Relaxed structures from a DFT study of a vacancy of P in GaP (F-43m)

They can include metastable forms and reference structures, such as a clean host or a free molecule. Learned potentials proposed many of the starting structures, and made any amorphous part.

A periodic cell (Ga128P127, charge -1), relaxed in r2SCAN:
255
Lattice="-10.9039 10.9039 10.9039 10.9039 -10.9039 10.9039 10.9039 10.9039 -10.9039" pbc="T T T"
Ga 10.797 10.524 -10.523
Ga 10.797 8.558 -8.557
P 12.193 7.02 -7.019
P 9.486 9.564 -6.838
Ga 10.915 5.576 -5.575
Ga 8.158 8.188 -5.471
Ga 13.615 8.185 -5.531
Ga 8.17 13.628 -5.453
P 12.254 4.163 -4.163
P 6.814 4.094 -4.093
P 17.718 4.084 -4.083
P 4.075 6.801 -4.074
P 9.538 6.836 -4.118
P 6.795 9.543 -4.091
P 4.069 12.284 -4.063
P 9.554 12.251 -4.126
Ga 10.915 2.774 -2.774
Ga 13.627 5.471 -2.755
Ga 10.906 8.193 -2.753
Ga 5.459 2.724 -2.724
Ga 16.343 2.728 -2.727
Ga 2.723 5.422 -2.706
Ga 8.186 5.464 -2.746
Ga 5.443 8.175 -2.721
Ga 2.715 10.913 -2.704
Ga 8.18 10.906 -2.747
Ga 5.443 13.65 -2.713
Ga 2.714 16.48 -2.601
P 6.877 1.389 -1.388
P 12.262 1.391 -1.39
P 17.691 1.361 -1.36
P 9.56 4.114 -1.379
P 14.979 4.103 -1.376
P 6.81 6.807 -1.367
P 12.27 6.832 -1.38
P 4.085 9.542 -1.354
P 9.535 9.539 -1.375
P 6.819 12.271 -1.371
P 4.075 4.051 -1.346
P 1.366 6.798 -1.345
P 1.359 12.284 -1.345
P 4.091 15.023 -1.341
P 1.289 1.158 -1.157
P 1.436 17.924 -1.157
Ga 5.527 0.035 -0.034
Ga 10.915 0.013 -0.012
Ga 16.33 -0.003 0.004
Ga 2.711 2.646 0.008
Ga 8.213 2.746 -0.008
Ga 13.621 2.741 -0.008
Ga 19.062 2.706 0.011
Ga 0.002 5.424 0.016
Ga 5.449 5.43 -0.001
Ga 10.914 5.473 -0.008
Ga 16.347 5.456 -0.003
Ga 2.728 8.17 0.009
Ga 8.174 8.177 -0.006
Ga -0.003 10.912 0.009
Ga 5.455 10.91 -0.001
Ga 10.901 10.896 -0.007
Ga 2.723 13.658 0.016
Ga 0.014 16.435 0.008
P 4.143 1.339 1.341
P 6.845 -1.363 1.364
P 12.266 -1.363 1.364
P 17.688 -1.363 1.364
P 20.39 1.339 1.386
P 9.562 1.373 1.364
P 14.971 1.373 1.363
P 1.362 4.049 1.364
P 6.833 4.087 1.361
P 12.266 4.106 1.364
P 17.699 4.087 1.366
P 4.093 6.802 1.365
P 9.544 6.823 1.363
P 1.362 9.541 1.364
P 6.814 9.541 1.364
P 4.093 12.279 1.362
P 9.544 12.259 1.365
P 1.362 15.033 1.364
Ga 2.832 -0.38 2.347
Ga 10.915 -2.739 2.739
Ga 16.33 -2.723 2.723
Ga 8.202 -0.003 2.723
Ga 13.618 0.013 2.739
Ga 0.014 2.646 2.72
Ga 5.471 2.706 2.717
Ga 10.912 2.741 2.736
Ga 16.32 2.746 2.735
Ga -2.724 5.43 2.728
Ga 2.723 5.424 2.712
Ga 8.186 5.456 2.73
Ga 13.619 5.473 2.736
Ga -0.003 8.17 2.719
Ga 5.455 8.171 2.728
Ga 10.901 8.186 2.735
Ga -2.73 10.91 2.728
Ga 2.728 10.912 2.719
Ga 8.174 10.905 2.733
Ga 0.002 13.658 2.712
Ga 5.449 13.652 2.728
Ga 2.711 16.435 2.72
Ga 5.527 -2.761 2.762
Ga 19.005 0.035 2.762
P 1.436 1.158 3.885
P 6.877 -4.115 4.115
P 12.262 -4.117 4.118
P 17.691 -4.087 4.087
P 4.143 -1.386 4.066
P 9.562 -1.363 4.1
P 14.971 -1.363 4.1
P 6.842 1.361 4.087
P 12.271 1.391 4.118
P 17.656 1.389 4.115
P -1.35 4.051 4.074
P 4.091 4.059 4.068
P 9.553 4.103 4.104
P 14.973 4.114 4.107
P -4.085 6.807 4.094
P 1.359 6.798 4.072
P 6.818 6.81 4.098
P 12.263 6.832 4.107
P -1.36 9.542 4.081
P 4.085 9.54 4.081
P 9.535 9.543 4.102
P -4.094 12.271 4.098
P 1.366 12.284 4.072
P 6.81 12.275 4.094
P -1.366 15.023 4.068
P 4.075 15.031 4.074
Ga 2.714 2.602 5.328
Ga 0.014 -0.007 5.373
Ga 5.471 -0.01 5.433
Ga 0.002 5.422 5.434
Ga 5.443 5.431 5.44
Ga -2.718 8.175 5.449
Ga 2.715 8.169 5.431
Ga 0.01 10.913 5.431
Ga 5.443 10.907 5.449
Ga -2.718 13.65 5.44
Ga 2.723 13.66 5.434
Ga 5.459 -5.45 5.451
Ga 10.915 -5.5 5.501
Ga 16.343 -5.454 5.454
Ga 8.213 -2.734 5.473
Ga 13.621 -2.735 5.468
Ga 10.912 0.009 5.468
Ga 16.32 0.008 5.473
Ga 8.189 2.728 5.454
Ga 13.618 2.774 5.501
Ga -5.461 5.464 5.473
Ga 10.906 5.471 5.483
Ga 8.18 8.176 5.475
Ga -5.455 10.906 5.475
Ga 10.906 10.889 5.481
Ga 8.186 13.617 5.473
P 1.375 4.014 6.741
P 4.075 -4.073 6.778
P 9.56 -4.106 6.841
P 1.362 -1.363 6.775
P 6.833 -1.365 6.813
P 12.266 -1.363 6.833
P 4.091 1.341 6.785
P 9.553 1.377 6.83
P -4.089 4.094 6.821
P 6.815 4.084 6.811
P -6.813 6.836 6.846
P -1.35 6.801 6.801
P 4.069 6.798 6.79
P -4.07 9.543 6.818
P 1.362 9.541 6.799
P 6.795 9.538 6.818
P 9.538 12.245 6.846
P -1.344 12.284 6.79
P 4.075 12.281 6.801
P 12.254 -6.889 6.89
P 12.279 4.163 6.89
P 9.554 6.831 6.854
P -6.829 12.251 6.854
Ga 0.002 2.707 8.149
Ga 2.714 5.404 8.13
Ga 8.186 -5.473 8.191
Ga 5.449 -2.728 8.157
Ga 10.914 -2.735 8.2
Ga 2.723 -0.015 8.151
Ga 8.186 0.003 8.182
Ga 5.443 2.714 8.158
Ga 10.906 2.756 8.198
Ga -2.714 5.45 8.177
Ga 8.17 5.453 8.18
Ga -5.433 8.188 8.199
Ga 0.008 8.169 8.164
Ga 5.416 8.169 8.159
Ga -2.691 10.912 8.159
Ga 2.717 10.913 8.164
Ga 8.158 10.894 8.199
Ga 10.915 -8.302 8.303
Ga 10.918 8.185 8.258
Ga -8.193 10.897 8.258
P 6.81 -4.093 9.533
P 4.093 -1.361 9.529
P 9.544 -1.364 9.55
P 1.359 1.346 9.524
P 6.819 1.371 9.537
P -1.351 4.075 9.527
P 4.069 4.064 9.524
P -4.062 6.817 9.544
P 1.367 6.787 9.513
P 6.752 6.789 9.516
P -1.342 9.541 9.531
P 4.067 9.541 9.531
P 9.538 -6.845 9.563
P 9.554 4.127 9.558
P 9.486 9.518 9.566
P -6.761 9.564 9.565
Ga 2.728 -2.718 10.897
Ga 8.174 -2.732 10.903
Ga 5.455 0.001 10.898
Ga -2.718 2.722 10.901
Ga 2.715 2.705 10.896
Ga 8.18 2.748 10.903
Ga 0.008 5.437 10.896
Ga 5.416 5.432 10.896
Ga -5.433 5.472 10.914
Ga 8.102 8.143 10.869
Ga -2.702 8.181 10.908
Ga 2.714 8.165 10.892
Ga -8.072 8.558 11.285
P 9.486 6.839 12.245
P 4.085 -4.081 12.268
P 9.535 -4.101 12.266
P 1.362 -1.363 12.268
P 6.814 -1.363 12.268
P 4.085 1.355 12.267
P 9.535 1.375 12.269
P -4.07 4.091 12.27
P 1.362 4.072 12.268
P 6.795 4.091 12.265
P -6.761 6.839 12.29
P -1.342 6.805 12.267
P 4.067 6.805 12.268
Ga 5.455 -2.727 13.637
Ga 2.728 -0.008 13.638
Ga 0.01 2.705 13.64
Ga 5.443 2.722 13.634
Ga -2.691 5.432 13.639
Ga 2.717 5.437 13.64
Ga 8.158 5.472 13.621
P 4.093 -1.365 15.006
P 1.366 1.346 15.011
P -1.344 4.064 15.011
P 4.075 4.075 15.008
Ga 2.723 -2.711 16.385
Ga 2.723 2.707 16.387
P 1.362 -1.363 17.76
